Relaxed structures: amorphous Si39Ca34Al27 oxide

A learned potential made each cell by melting and quenching, and DFT then relaxed it at 0 K.

A cell of the glass, with its volume free (Al10Ca13O58Si15), relaxed in r2SCAN+rVV10:
96
Lattice="10.7297 0 0 0 10.7297 0 0 0 10.7297" pbc="T T T"
O 2.344 3.63 0.048
Si 8.161 6.891 0.008
O 1.958 6.231 0.135
Ca 3.425 9.636 0.089
Si 0.785 3.095 0.24
Al 6.883 2.102 0.332
O 7.963 3.446 0.406
O 7.521 0.442 0.451
O 6.77 6.228 0.539
Si 8.043 9.726 0.914
O 9.459 6.845 1.006
O 9.684 9.78 0.975
O 3.635 0.76 1.257
O 5.885 2.432 1.748
O 0.471 2.989 1.853
O 3.586 8.218 1.857
Ca 5.766 7.717 2
Si 4.611 1.539 2.279
Ca 2.77 5.877 2.315
O 7.467 9.23 2.342
O 1.387 9.656 2.265
Si 9.456 6.583 2.622
Al 10.373 9.575 2.572
Ca 6.745 4.297 2.894
O 10.516 5.351 2.886
Ca 1.75 1.256 3.013
Si 10.296 3.715 3.047
Si 2.554 8.745 2.974
O 5.451 0.427 3.158
O 3.655 2.458 3.226
O 8.81 3.238 3.175
O 7.98 6.311 3.169
O 9.996 7.967 3.33
O 4.857 5.853 3.379
O 10.002 0.154 3.625
Ca 7.759 1.182 3.667
O 1.961 7.449 3.706
O 3.279 9.772 4.034
O 0.549 3.291 4.309
O 5.336 8.186 4.276
Al 5.238 9.961 4.372
Ca 7.83 8.239 4.507
O 6.353 2.923 4.77
Si 4.894 6.658 4.8
O 6.936 10.236 5.114
O 1.991 1.088 5.328
Ca 4.178 2.419 5.404
Ca 0.546 7.519 5.44
O 6.263 6.379 5.66
Al 2.91 10.419 5.662
Ca 10.591 0.138 5.752
Si 1.013 3.823 5.765
O 3.654 6.374 5.779
O 8.773 2.204 6.034
O 0.776 5.406 5.997
O 4.637 10.591 5.953
O 9.434 8.854 6.077
O 2.593 3.84 6.158
Al 7.171 2.927 6.284
O 1.809 9.379 6.53
Al 6.327 10.5 6.745
Al 2.485 5.617 6.87
O 0.316 2.99 6.987
O 8.326 6.756 7.022
Si 6.888 5.97 7.107
O 6.478 1.519 7.217
O 6.921 4.39 7.205
Si 9.621 2.248 7.431
Si 8.702 8.324 7.428
O 7.136 9.011 7.549
O 1.678 7.104 7.621
O 10.056 0.761 7.825
O 3.954 1.808 7.806
O 3.977 8.466 7.773
Si 2.379 8.559 7.87
Ca 2.102 2.582 8.431
O 6.03 6.656 8.36
Si 5.337 1.384 8.465
O 8.858 3.103 8.509
O 2.639 4.9 8.536
Al 5.537 8.63 8.581
O 5.476 10.467 8.558
O 9.677 8.429 8.683
O 1.83 9.229 9.237
Ca 0.24 6.663 9.488
O 8.656 5.896 9.558
O 5.78 2.172 9.741
Ca 10.6 10.38 9.652
Al 8.891 4.134 9.885
Al 5.494 6.408 10.046
Si 2.82 5.083 10.144
O 0.77 1.685 10.226
O 5.099 8.124 10.234
O 10.617 4.256 10.282
O 4.354 5.268 10.591
O 7.766 8.479 10.555

A cell of the glass, with its volume free (Al10Ca13O58Si15), relaxed in r2SCAN+rVV10:
96
Lattice="10.6139 0 0 0 10.6139 0 0 0 10.6139" pbc="T T T"
Al 8.989 2.499 0.082
O 6.063 10.402 0.084
O 5.456 7.806 0.184
Si 6.09 3.592 0.292
O 1.568 0.612 0.43
O 6.442 5.21 0.378
O 3.695 5.741 0.512
O 1.065 6.658 0.584
O 8.777 0.993 0.947
O 3.61 9.531 0.94
O 9.548 4.011 0.96
Si 2.216 5.639 1.115
Al 5.361 6.379 1.213
O 10.48 8.905 1.197
Si 2.785 0.262 1.442
O 3.733 1.555 1.423
O 1.601 4.115 1.371
O 5.905 2.968 1.792
Ca 8.728 6.014 1.8
Ca 10.569 0.429 2.121
Si 0.126 3.973 2.077
Ca 6.762 0.668 2.206
O 6.803 6.941 2.373
Ca 1.778 8.379 2.411
O 2.352 6.192 2.663
Al 4.522 2.366 2.771
O 10.362 2.651 2.925
O 2.16 10.523 2.894
O 10.535 5.26 3.049
O 4.851 5.782 2.996
O 7.804 4.498 3.345
O 6.856 9.442 3.425
Si 7.13 7.929 3.638
O 3.665 3.49 3.663
Si 3.583 6.539 3.723
O 5.126 1.073 3.752
Al 8.863 3.214 3.844
O 3.674 8.112 3.771
Al 6.376 5.344 3.906
O 8.728 7.545 3.896
O 8.188 1.558 4.03
O 9.713 9.912 4.039
O 0.686 7.637 4.268
Al 0.877 5.724 4.536
Si 9.914 8.368 4.665
O 1.303 3.888 4.874
O 6.435 7.008 4.873
Ca 3.641 10.176 4.907
Si 9.029 0.494 4.978
O 2.89 5.823 5.029
Al 3.063 4.001 5.147
O 5.89 4.285 5.221
O 9.562 3.478 5.413
Ca 6.242 1.737 5.528
O 10.35 1.184 5.587
Si 0.55 2.633 5.725
O 2.047 1.755 5.837
O 0.085 5.909 6.084
O 7.952 10.588 6.064
O 9.79 8.6 6.26
Al 6.091 7.405 6.633
O 4.826 8.598 6.562
O 4.485 1.068 6.7
Si 6.465 4.504 6.735
Al 9.603 4.726 6.703
O 7.929 5.214 6.71
O 3.516 3.589 6.809
Si 3.171 1.966 7.02
O 2.391 9.495 7.072
O 0.426 3.248 7.256
Ca 1.084 7.543 7.286
Al 8.521 9.365 7.267
O 6.462 3.074 7.432
O 5.68 5.808 7.434
O 7.398 8.048 7.614
Si 3.661 8.716 7.719
O 3.185 7.239 8.157
O 2.659 1.616 8.493
O 9.725 4.874 8.533
O 9.094 10.233 8.629
Ca 3.768 5.18 8.66
Ca 0.839 0.09 8.796
Ca 5.622 1.453 8.835
Si 0.31 3.793 8.802
Ca 7.814 6.118 8.976
O 4.339 9.539 9
O 1.688 4.434 9.3
O 0.603 8.432 9.259
O 10.426 2.477 9.64
O 4.799 3.315 9.954
O 7.359 2.879 10.165
Ca 2.589 2.642 10.41
O 9.101 7.229 10.46
Si 4.889 9.284 10.521
Ca 8.286 9.61 10.511
Si 0.014 7.819 10.595

A cell of the glass, with its volume free (Al10Ca13O58Si15), relaxed in r2SCAN+rVV10:
96
Lattice="10.8582 0 0 0 10.8582 0 0 0 10.8582" pbc="T T T"
Si 5.305 1.837 0.146
O 4.682 3.35 0.061
O 10.082 8.485 0.051
O 8.93 2.881 0.225
O 0.975 6.522 0.21
Si 10.039 1.617 0.425
O 7.428 8.052 0.61
O 1.821 9.095 0.571
O 4.273 0.893 0.976
O 6.679 1.869 1.067
Si 1.421 3.28 1.235
Ca 7.407 10.494 1.194
O 9.44 0.454 1.383
Si 7.787 3.088 1.416
O 6.909 4.428 1.368
O 9.176 6.146 1.378
O 0.367 2.092 1.489
Al 9.109 7.954 1.465
Ca 3.891 9.319 1.561
O 2.785 2.776 1.935
Al 0.004 6.102 1.871
O 0.996 4.602 2.058
Ca 0.702 9.999 2.278
Si 3.518 1.367 2.402
Ca 4.854 4.068 2.516
O 10.799 7.814 2.492
O 2.654 0.102 2.752
O 8.507 3.009 2.829
O 8.457 9.053 2.759
O 5.954 9.756 2.842
O 3.404 7.985 3.157
O 6.775 7.065 3.276
O 4.656 1.892 3.392
O 3.139 5.281 3.39
Ca 8.093 5.289 3.422
Si 6.984 8.619 3.445
O 10.647 5.744 3.745
Ca 9.432 1.357 3.916
Al 1.392 4.921 3.875
Si 3.285 6.76 4.094
O 6.081 4.488 4.282
Al 0.193 7.481 4.33
O 0.91 9.162 4.475
Ca 5.648 0.383 4.671
O 1.337 3.505 4.811
O 0.783 0.957 4.884
O 1.806 6.596 4.923
O 7.107 9.034 5.064
O 7.631 1.388 5.155
O 4.502 6.608 5.215
O 9.718 10.382 5.433
Si 5.411 5.232 5.495
Si 0.492 10.299 5.533
O 9.814 7.588 5.628
Al 8.747 8.972 5.743
Si 1.384 2.232 5.773
O 2.88 1.79 6.23
O 4.293 4.362 6.32
O 6.532 5.803 6.544
Si 7.298 1.893 6.64
O 5.663 1.824 6.66
Al 4.195 2.703 6.875
Ca 5.59 7.897 6.983
O 1.162 10.13 6.985
O 0.5 2.435 7.1
O 7.877 3.328 7.123
Ca 2.625 5.95 7.108
O 3.369 8.002 7.386
O 8.384 9.016 7.459
O 7.955 0.845 7.741
Al 7.221 4.816 7.822
O 5.92 9.997 7.803
Ca 9.989 7.096 8.01
Al 2.251 9.152 8.013
Si 7.531 10.209 8.143
O 0.767 5.413 8.378
O 3.685 2.974 8.538
Ca 9.99 3.456 8.533
Ca 1.74 1.388 8.688
O 8.634 5.38 8.67
O 3.131 10.459 8.826
O 5.919 4.507 8.983
O 1.047 8.248 9.006
O 6.527 7.375 9.083
Al 4.816 10.464 9.143
Si 4.422 4.107 9.454
O 5.552 1.123 9.619
O 3.398 5.371 9.559
O 7.62 9.885 9.742
O 10.638 1.424 9.824
Al 1.636 5.32 9.879
Si 6.664 8.543 10.135
O 1.458 3.683 10.536
O 5.255 9.316 10.477
Ca 7.54 5.82 10.618
Si 0.797 8.176 10.623

A cell of the glass, with its volume free (Al12Ca13O61Si15), relaxed in r2SCAN+rVV10:
101
Lattice="11.1707 0 0 0 11.1707 0 0 0 11.1707" pbc="T T T"
Al 4.367 0.266 0.135
Si 8.363 2.061 0.148
O 2.933 4.563 0.06
Al 5.469 7.129 0.149
O 0.387 5.327 0.287
Al 4.172 3.4 0.354
O 1.252 8.498 0.405
Si 8.325 7.802 0.632
Ca 10.647 10.217 0.638
O 3.484 1.725 0.727
Al 1.681 1.773 0.807
O 7.801 3.439 0.792
O 6.723 8.224 0.756
Si 2.718 8.914 0.835
O 3.983 7.84 0.895
O 5.706 5.69 1.036
Si 1.657 4.745 1.076
O 8.486 0.79 1.176
Ca 9.548 5.036 1.258
O 5.505 11.149 1.385
O 1.338 3.225 1.703
Al 6.55 4.296 1.699
O 1.203 0.363 1.778
O 5.031 3.443 1.869
O 9.021 7.242 1.975
Al 7.097 0.252 2.082
O 2.108 5.583 2.388
O 2.804 9.536 2.391
Ca 5.331 9.087 2.518
Ca 4.216 5.986 2.844
Si 1.752 10.64 3.048
Ca 4.361 1.769 3.136
O 7.409 4.725 3.11
O 7.281 10.032 3.095
O 6.62 1.491 3.245
O 10.289 4.5 3.333
O 0.501 9.968 3.778
Ca 1.299 4.229 3.965
O 2.66 0.345 4.076
O 8.905 2.3 4.173
Ca 9.491 6.954 4.221
O 4.969 7.723 4.228
O 3.419 3.279 4.455
Si 9.643 3.691 4.546
Si 7.443 1.783 4.599
Al 7.035 4.951 4.775
O 5.227 5.152 4.844
Al 7.701 9.978 4.773
O 9.235 9.238 4.929
O 7.304 6.719 5.104
Al 10.684 10.133 5.222
O 6.602 2.97 5.374
O 7.489 0.433 5.504
O 10.922 3.217 5.532
Si 3.917 4.429 5.458
O 8.707 4.613 5.497
O 2.648 5.422 5.52
O 0.133 6.123 5.512
Si 5.992 7.611 5.474
Al 2.808 0.573 5.835
O 10.567 0.597 5.804
O 6.498 9.161 5.766
O 4.497 1.012 5.991
Si 1.495 6.259 6.373
O 2.205 7.733 6.351
O 1.696 1.717 6.509
Si 0.092 1.87 6.477
Al 5.328 2.439 6.491
O 0.098 9.293 6.634
O 4.395 3.852 6.91
O 2.564 10.329 6.879
O 5.538 7.098 7.019
Si 1.615 9.008 7.129
Ca 5.865 10.823 7.218
Ca 10.217 4.855 7.403
O 1.25 5.654 7.836
O 6.198 2.062 7.938
O 10.715 2.318 7.949
Si 5.954 7.884 8.435
Ca 5.744 4.88 8.483
O 7.976 5.149 8.468
O 7.62 7.82 8.583
O 5.388 9.327 8.62
O 1.434 8.787 8.718
Ca 9.991 9.146 8.678
O 10.024 6.811 8.819
Si 8.474 6.502 9.169
Ca 2.053 10.909 9.234
Si 5.887 1.914 9.511
Al 10.868 1.587 9.566
O 5.405 6.836 9.589
O 10.797 10.999 9.594
O 4.813 0.719 9.681
Ca 0.999 6.775 9.822
O 5.248 3.291 10.114
O 7.277 1.533 10.214
O 1.298 1.676 10.302
O 9.783 2.391 10.665
O 8.273 6.424 10.806
O 9.169 8.892 10.965
O 3.214 10.17 11.064

A cell of the glass, with its volume free (Al10Ca14O61Si16), relaxed in r2SCAN+rVV10:
101
Lattice="11.0757 0 0 0 11.0757 0 0 0 11.0757" pbc="T T T"
Si 4.781 3.951 0.133
Si 2.81 6.098 0.192
O 1.666 4.991 0.44
Ca 9.944 9.649 0.421
O 3.839 2.697 0.528
Ca 4.96 0.366 0.592
O 10.651 7.149 0.66
O 6.291 7.917 0.732
O 2.683 0.294 0.828
O 6.184 3.676 0.836
O 4.212 5.409 0.794
Al 9.583 5.792 1.026
O 6.976 0.962 1.131
O 2.332 7.377 1.069
O 1.182 2.575 1.367
O 10.278 4.26 1.397
Ca 6.57 5.754 1.507
Al 2.701 1.865 1.604
Si 0.787 7.715 1.588
O 0.656 9.294 1.714
Al 0.879 4.245 1.836
O 9.356 0.209 2.02
O 4.74 9.749 2.047
Si 6.01 8.805 2.086
Si 7.782 0.215 2.285
O 8.635 6.251 2.46
O 7.351 9.688 2.478
Ca 2.56 9.928 2.734
Ca 10.597 1.934 2.779
O 0.616 7.019 3.066
O 5.895 7.586 3.169
O 3.461 1.737 3.262
O 7.163 4.336 3.339
O 1.07 4.228 3.526
Ca 5.696 2.757 3.602
O 7.306 1.064 3.656
Si 8.282 5.367 3.811
O 1.18 0.712 3.877
Si 0.609 7.817 4.531
Si 2.571 1.164 4.588
O 2.023 8.616 4.624
O 9.535 4.846 4.655
O 4.752 5.946 4.71
Si 5.949 7.013 4.693
O 10.469 8.839 4.679
O 9.623 1.882 4.773
Al 0.214 4.985 4.803
O 7.484 6.427 4.823
Si 8.192 1.2 5.055
Ca 8.374 8.615 5.214
O 3.25 10.885 5.18
O 8.478 10.773 5.547
O 5.017 3.466 5.612
O 0.52 6.56 5.576
Ca 10.825 10.987 5.574
O 5.989 8.155 5.806
O 2.328 2.16 5.856
Si 4.346 4.889 5.884
O 2.736 4.787 5.985
Al 2.576 9.476 6.095
O 7.45 2.015 6.23
O 0.394 3.971 6.253
Si 1.909 3.51 6.654
Ca 9.421 3.24 6.778
O 1.114 9.864 7.02
O 3.529 8.441 7.085
O 4.92 5.472 7.282
Al 5.208 8.524 7.343
O 8.536 8.853 7.397
O 10.182 1.238 7.579
O 5.748 10.187 7.639
Ca 6.033 3.142 7.68
Ca 8.091 11.028 7.749
Ca 0.98 5.989 7.914
O 2.022 3.685 8.231
O 8.519 6.38 8.293
O 10.713 7.825 8.591
Si 9.065 7.898 8.551
Al 0.563 9.35 8.6
O 7.984 3.835 8.667
Al 4.625 5.981 8.909
O 5.618 7.533 8.905
O 6.378 1.279 9.018
O 10.436 4.77 9.038
Si 5.441 11.021 8.987
Si 10.636 0.907 9.106
Si 8.856 5.083 9.231
O 10.265 10.386 9.265
O 3.937 0.274 9.459
O 1.151 1.087 9.472
O 5.016 4.383 9.653
O 3.061 6.345 9.678
O 1.697 9.461 9.876
O 8.36 8.399 9.971
Ca 0.749 3.298 10.123
O 9.84 1.817 10.165
Al 6.597 8.408 10.152
O 6.044 10.058 10.183
Al 2.334 11.026 10.164
Ca 7.778 2.502 10.677
O 8.427 5.424 10.798

A cell of the glass, with its volume free (Al10Ca13O58Si15), relaxed in r2SCAN+rVV10:
96
Lattice="10.7751 0 0 0 10.7751 0 0 0 10.7751" pbc="T T T"
O 9.955 0.457 0.049
O 8.971 7.954 0.031
O 3.712 10.013 0.147
Si 8.288 6.563 0.299
O 6.679 6.71 0.355
Ca 10.453 4.759 0.531
Ca 2.243 8.287 0.528
O 1.868 1.18 0.562
O 4.358 7.284 0.747
O 8.776 2.726 0.823
O 1.966 3.764 0.812
Al 0.517 0.312 1.17
O 0.826 6.545 1.212
O 5.597 4.03 1.358
O 8.6 5.747 1.687
O 0.637 9.474 1.695
Ca 4.618 0.473 2.038
Ca 5.678 6.122 2.254
Al 2.536 3.701 2.504
O 3.251 5.345 2.546
O 10.756 1.06 2.684
O 3.87 2.603 2.737
Si 0.423 6.781 2.724
Si 5.395 3.288 2.783
Ca 8.475 1.65 2.921
O 8.593 10.093 3.011
O 6.264 1.947 3.08
O 9.903 7.731 3.11
Al 10.26 9.471 3.057
O 10.534 5.47 3.435
Al 8.787 6.252 3.422
O 1.248 3.221 3.539
O 7.261 7.262 3.507
O 1.766 7.36 3.477
O 5.792 9.515 3.559
Si 2.947 6.318 3.809
Al 7.517 8.996 3.871
Si 0.578 1.82 4.006
O 5.55 4.389 3.98
O 4.285 7.297 4.088
O 3.277 9.774 4.129
Si 4.613 8.921 4.483
O 0.465 9.637 4.474
O 1.795 1.015 4.727
O 10.069 2.195 4.918
O 8.343 5.325 4.914
O 2.52 5.343 4.99
Si 1.876 10.175 4.958
Ca 6.067 6.227 5.275
Ca 0.231 4.401 5.375
O 8.207 8.835 5.478
Ca 5.496 2.324 5.66
O 5.113 8.848 6.036
O 6.67 0.573 6.201
O 7.466 3.204 6.276
Si 8.107 4.643 6.385
O 2.128 9.696 6.477
Al 2.754 5.264 6.721
Ca 8.705 1.41 6.833
O 4.406 5.785 6.918
O 3.791 1.945 6.959
O 1.878 3.75 7.046
Si 8.8 8.877 6.977
Al 6.082 10.044 7.116
O 9.519 4.686 7.197
O 7.096 5.659 7.216
O 1.754 6.663 7.157
O 9.938 10.063 7.256
O 9.344 7.477 7.527
Si 2.44 2.301 7.69
Al 0.894 10.151 7.687
Ca 3.606 8.273 7.754
O 1.302 1.103 7.878
O 7.521 9.359 7.911
Al 5.617 5.672 8.2
Al 9.428 5.991 8.412
O 4.914 10.186 8.464
Si 1.322 7.061 8.684
O 1.19 8.731 8.781
O 5.381 7.282 8.943
O 8.476 1.772 9.118
O 0.194 6.067 9.23
O 2.697 2.795 9.297
O 5.328 4.448 9.319
O 2.674 6.823 9.537
O 8.56 5.463 9.873
Ca 8.315 9.827 10.023
O 0.117 2.79 10.068
Si 5.017 10.422 10.082
Ca 6.662 3.033 10.318
Si 9.472 1.952 10.355
Si 1.691 2.538 10.517
Si 5.546 7.677 10.505
Ca 3.686 5.087 10.632
O 6.119 9.209 10.576
O 5.686 0.973 10.705
